Relaxed structures from a DFT study of these cases:
- solid B3N3H3Br3 (SMILES BrB1NB(Br)NB(Br)N1); molecular crystal, 4 formula units per primitive cell
- gaseous B3N3H3Br3 (SMILES BrB1NB(Br)NB(Br)N1); 4 formula units per primitive cell

They can include metastable forms, forms that only their symmetry keeps from distorting, and reference structures, such as a clean host or a free molecule. Many lattices were held, and may come from another functional.

The crystal (B3N3H3Br3), relaxed in rev-vdW-DF2 with the lattice free:
{"group": "Pnma", "cell": {"a": 14.058, "b": 13.8, "c": 4.039}, "sites": [["B", "4c", 0.0567, 0.25, 0.0569], ["B", "8d", 0.0747, 0.6599, 0.2104], ["Br", "4c", 0.1758, 0.25, 0.3093], ["Br", "8d", 0.1364, 0.5391, 0.3399], ["H", "4c", 0.1805, 0.75, 0.4248], ["H", "8d", 0.0447, 0.0969, 0.0338], ["N", "4c", 0.1178, 0.75, 0.2966], ["N", "8d", 0.0127, 0.1607, 0.9688]]}

A free molecule (3 B, 3 Br, 3 H and 3 N atoms), relaxed in rev-vdW-DF2:
12
pbc="F F F"
H -0.362 1.345 1.995
H 1.888 0.474 -1.461
H -1.525 -1.819 -0.534
Br 2.118 2.526 0.742
Br -2.621 -0.658 2.028
Br 0.503 -1.868 -2.77
B 0.901 1.074 0.316
B -1.115 -0.28 0.863
B 0.214 -0.795 -1.178
N -0.211 0.783 1.162
N 1.099 0.276 -0.85
N -0.888 -1.059 -0.311
